Relaxed surfaces of LuB2C2 (Pbam)

Miller indices refer to the conventional cell with roughly a = 5.3 Å, b = 10.3 Å, c = 3.6 Å. A slab's termination, or an adsorbate's site, needn't be the most stable one. Unless it was free, the lattice is the bulk crystal's, which may come from another functional.

A (001) slab (24 B, 24 C and 12 Lu atoms), relaxed in r2SCAN:
60
Lattice="5.3188 0 0 0 10.2668 0 0 0 26.1477" pbc="T T F"
Lu 3.343 3.587 7.776
Lu 1.976 6.68 7.776
B 4.545 0.369 9.426
B 5.257 3.177 9.411
C 4.756 4.659 9.405
C 0.562 5.607 9.405
B 0.062 7.09 9.411
B 0.773 9.898 9.426
C 2.09 0.437 9.465
B 2.562 1.931 9.458
C 4.219 1.965 9.451
C 1.584 3.181 9.46
B 1.889 4.771 9.469
B 3.429 5.495 9.469
C 3.735 7.086 9.46
C 1.099 8.302 9.451
B 2.757 8.336 9.458
C 3.229 9.83 9.465
Lu 0.729 1.526 11.228
Lu 4.59 8.741 11.228
Lu 3.399 3.614 11.256
Lu 1.92 6.653 11.256
B 4.552 0.36 13.074
C 2.091 0.454 13.074
B 2.588 1.934 13.074
C 4.235 1.957 13.074
C 1.577 3.176 13.074
B 5.248 3.196 13.074
C 4.754 4.679 13.074
B 1.89 4.77 13.074
B 3.429 5.497 13.074
C 0.565 5.588 13.074
B 0.071 7.071 13.074
C 3.742 7.09 13.074
C 1.084 8.31 13.074
B 2.731 8.333 13.074
C 3.228 9.813 13.074
B 0.767 9.907 13.074
Lu 0.729 1.526 14.92
Lu 3.399 3.614 14.891
Lu 1.92 6.653 14.891
Lu 4.59 8.741 14.92
C 2.09 0.437 16.682
B 4.545 0.369 16.721
B 2.562 1.931 16.69
C 4.219 1.965 16.696
C 1.584 3.181 16.688
B 5.257 3.177 16.737
C 4.756 4.659 16.742
B 1.889 4.771 16.679
B 3.429 5.495 16.679
C 0.562 5.607 16.742
B 0.062 7.09 16.737
C 3.735 7.086 16.688
C 1.099 8.302 16.696
B 2.757 8.336 16.69
C 3.229 9.83 16.682
B 0.773 9.898 16.721
Lu 3.343 3.587 18.372
Lu 1.976 6.68 18.372

A (001) slab with B8C8 beyond the crystal's formula (24 B, 24 C and 8 Lu atoms), relaxed in r2SCAN:
56
Lattice="5.3188 0 0 0 10.2668 0 0 0 22.5118" pbc="T T F"
C 2.103 0.44 7.643
B 2.579 1.97 7.596
B 5.238 3.164 7.596
C 4.762 4.693 7.643
C 0.557 5.573 7.643
B 0.08 7.103 7.596
B 2.74 8.297 7.596
C 3.216 9.827 7.643
B 4.537 0.397 7.674
C 4.228 1.962 7.724
C 1.569 3.172 7.724
B 1.878 4.737 7.674
B 3.441 5.53 7.674
C 3.75 7.095 7.724
C 1.091 8.305 7.724
B 0.782 9.87 7.674
Lu 0.735 1.521 9.375
Lu 3.394 3.612 9.375
Lu 1.925 6.655 9.375
Lu 4.584 8.745 9.375
B 4.551 0.363 11.256
C 2.092 0.452 11.256
B 2.585 1.942 11.256
C 4.235 1.959 11.256
C 1.576 3.175 11.256
B 5.245 3.191 11.256
C 4.752 4.681 11.256
B 1.891 4.77 11.256
B 3.427 5.497 11.256
C 0.567 5.585 11.256
B 0.074 7.076 11.256
C 3.743 7.092 11.256
C 1.084 8.308 11.256
B 2.733 8.325 11.256
C 3.226 9.815 11.256
B 0.768 9.904 11.256
Lu 0.735 1.521 13.137
Lu 3.394 3.612 13.137
Lu 1.925 6.655 13.137
Lu 4.584 8.745 13.137
B 4.537 0.397 14.838
C 4.228 1.962 14.787
C 1.569 3.172 14.787
B 1.878 4.737 14.838
B 3.441 5.53 14.838
C 3.75 7.095 14.787
C 1.091 8.305 14.787
B 0.782 9.87 14.838
C 2.103 0.44 14.869
B 2.579 1.97 14.916
B 5.238 3.164 14.916
C 4.762 4.693 14.869
C 0.557 5.573 14.869
B 0.08 7.103 14.916
B 2.74 8.297 14.916
C 3.216 9.827 14.869

A (001) slab with Lu4 beyond the crystal's formula (24 B, 24 C and 16 Lu atoms), relaxed in r2SCAN:
64
Lattice="5.3188 0 0 0 10.2668 0 0 0 26.1477" pbc="T T F"
Lu 0.791 1.492 7.65
Lu 3.45 3.641 7.65
Lu 1.869 6.626 7.65
Lu 4.528 8.774 7.65
B 4.555 0.363 9.435
C 2.09 0.462 9.421
B 2.602 1.936 9.434
C 4.252 1.957 9.425
C 1.593 3.177 9.425
B 5.261 3.197 9.434
C 4.749 4.671 9.421
B 1.896 4.771 9.435
B 3.423 5.496 9.435
C 0.57 5.596 9.421
B 0.058 7.069 9.434
C 3.726 7.09 9.425
C 1.067 8.31 9.425
B 2.717 8.331 9.434
C 3.229 9.804 9.421
B 0.764 9.904 9.435
Lu 0.751 1.517 11.232
Lu 3.411 3.617 11.232
Lu 1.908 6.65 11.232
Lu 4.567 8.75 11.232
B 4.552 0.364 13.074
C 2.093 0.455 13.074
B 2.59 1.939 13.074
C 4.235 1.956 13.074
C 1.576 3.178 13.074
B 5.25 3.195 13.074
C 4.753 4.679 13.074
B 1.893 4.769 13.074
B 3.426 5.497 13.074
C 0.566 5.588 13.074
B 0.069 7.072 13.074
C 3.743 7.089 13.074
C 1.083 8.311 13.074
B 2.729 8.328 13.074
C 3.225 9.812 13.074
B 0.766 9.903 13.074
Lu 0.751 1.517 14.915
Lu 3.411 3.617 14.915
Lu 1.908 6.65 14.915
Lu 4.567 8.75 14.915
B 4.555 0.363 16.712
C 2.09 0.462 16.727
B 2.602 1.936 16.714
C 4.252 1.957 16.722
C 1.593 3.177 16.722
B 5.261 3.197 16.714
C 4.749 4.671 16.727
B 1.896 4.771 16.712
B 3.423 5.496 16.712
C 0.57 5.596 16.727
B 0.058 7.069 16.714
C 3.726 7.09 16.722
C 1.067 8.31 16.722
B 2.717 8.331 16.714
C 3.229 9.804 16.727
B 0.764 9.904 16.712
Lu 0.791 1.492 18.498
Lu 3.45 3.641 18.498
Lu 1.869 6.626 18.498
Lu 4.528 8.774 18.498
